Relaxed crystal structures

Ba2CaPd3O6 (Fmmm), relaxed in r2SCAN+rVV10:
{"group": "Fmmm", "cell": {"a": 8.723, "b": 11.393, "c": 14.94}, "sites": [["Ba", "8f", 0.25, 0.25, 0.25], ["Ba", "8h", 0, 0.2295, 0], ["Ca", "8i", 0, 0, 0.3288], ["Pd", "8g", 0.3268, 0, 0], ["Pd", "16n", 0.1587, 0, 0.1515], ["O", "16m", 0, 0.1184, 0.1943], ["O", "32p", 0.187, 0.118, 0.3986]]}

CaPd3O7 (R-3), relaxed in r2SCAN+rVV10:
{"group": "R-3", "cell": {"a": 7.958, "c": 15.491}, "sites": [["Ca", "6c", 0, 0, 0.1472], ["Pd", "18f", 0.2833, 0.8568, 0.0033], ["O", "18f", 0.209, 0.2571, 0.0686], ["O", "18f", 0.625, 0.5215, 0.0657], ["O", "6c", 0, 0, 0.4019]]}

PdO2 (Pnnm), relaxed in r2SCAN+rVV10:
{"group": "Pnnm", "cell": {"a": 15.17, "b": 4.254, "c": 3.053}, "sites": [["Pd", "2a", 0, 0, 0], ["Pd", "4g", 0.173, 0.0261, 0.5], ["O", "4g", 0.1129, 0.2486, 0], ["O", "4g", 0.9402, 0.2214, 0.5], ["O", "4g", 0.284, 0.27, 0.5]]}

PdO2 (Pnnm), relaxed in r2SCAN+rVV10:
{"group": "Pnnm", "cell": {"a": 36.332, "b": 4.199, "c": 3.051}, "sites": [["Pd", "2a", 0, 0, 0], ["Pd", "4g", 0.0726, 0.0046, 0.5], ["Pd", "4g", 0.1452, 0.0133, 0], ["Pd", "4g", 0.2175, 0.0331, 0.5], ["O", "4g", 0.8301, 0.2133, 0.5], ["O", "4g", 0.903, 0.2247, 0], ["O", "4g", 0.9756, 0.2299, 0.5], ["O", "4g", 0.0482, 0.2343, 0], ["O", "4g", 0.1206, 0.241, 0.5], ["O", "4g", 0.1926, 0.2587, 0], ["O", "4g", 0.2643, 0.2745, 0.5]]}

PdO2 (Pnnm), relaxed in r2SCAN+rVV10:
{"group": "Pnnm", "cell": {"a": 25.752, "b": 4.219, "c": 3.052}, "sites": [["Pd", "2a", 0, 0, 0], ["Pd", "4g", 0.1023, 0.0121, 0.5], ["Pd", "4g", 0.2044, 0.0329, 0], ["O", "4g", 0.8627, 0.2131, 0], ["O", "4g", 0.9653, 0.227, 0.5], ["O", "4g", 0.0675, 0.238, 0], ["O", "4g", 0.1691, 0.2577, 0.5], ["O", "4g", 0.2702, 0.2751, 0]]}

PdO2 (Pnma), relaxed in r2SCAN+rVV10:
{"group": "Pnma", "cell": {"a": 20.461, "b": 3.052, "c": 4.233}, "sites": [["Pd", "4c", 0.0644, 0.25, 0.0087], ["Pd", "4c", 0.1927, 0.75, 0.0313], ["O", "4c", 0.8916, 0.25, 0.2152], ["O", "4c", 0.0203, 0.75, 0.2328], ["O", "4c", 0.1483, 0.25, 0.2552], ["O", "4c", 0.2754, 0.75, 0.2741]]}

PdO2 (C2/m), relaxed in r2SCAN+rVV10:
{"group": "C2/m", "cell": {"a": 46.214, "b": 3.052, "c": 4.225, "beta": 89.94}, "sites": [["Pd", "2a", 0, 0, 0], ["Pd", "4i", 0.057, 0.5, 0.0121], ["Pd", "4i", 0.1139, 0, 0.0326], ["Pd", "4i", 0.1647, 0.5, 0.5319], ["Pd", "4i", 0.2215, 0, 0.5088], ["O", "4i", 0.9235, 0, 0.213], ["O", "4i", 0.9807, 0.5, 0.2267], ["O", "4i", 0.0376, 0, 0.2377], ["O", "4i", 0.0942, 0.5, 0.2572], ["O", "4i", 0.872, 0.5, 0.2251], ["O", "4i", 0.1505, 0, 0.2745], ["O", "4i", 0.202, 0.5, 0.2848], ["O", "4i", 0.259, 0, 0.2668], ["O", "4i", 0.3157, 0.5, 0.2441]]}

PdO2 (C2/m), relaxed in r2SCAN:
{"group": "C2/m", "cell": {"a": 46.117, "b": 3.057, "c": 4.368, "beta": 89.92}, "sites": [["Pd", "2a", 0, 0, 0], ["Pd", "4i", 0.0573, 0.5, 0.0139], ["Pd", "4i", 0.1143, 0, 0.0334], ["Pd", "4i", 0.1643, 0.5, 0.5326], ["Pd", "4i", 0.2214, 0, 0.5098], ["O", "4i", 0.9232, 0, 0.2039], ["O", "4i", 0.9805, 0.5, 0.2177], ["O", "4i", 0.0377, 0, 0.231], ["O", "4i", 0.0947, 0.5, 0.2515], ["O", "4i", 0.8718, 0.5, 0.2197], ["O", "4i", 0.1505, 0, 0.2799], ["O", "4i", 0.2018, 0.5, 0.2932], ["O", "4i", 0.2589, 0, 0.2746], ["O", "4i", 0.316, 0.5, 0.2503]]}

BaPd3O7 (R-3), relaxed in r2SCAN+rVV10:
{"group": "R-3", "cell": {"a": 8.008, "c": 17.689}, "sites": [["Ba", "6c", 0, 0, 0.1513], ["Pd", "18f", 0.2836, 0.8561, 0.0015], ["O", "18f", 0.2111, 0.262, 0.0599], ["O", "18f", 0.623, 0.5263, 0.0579], ["O", "6c", 0, 0, 0.3916]]}
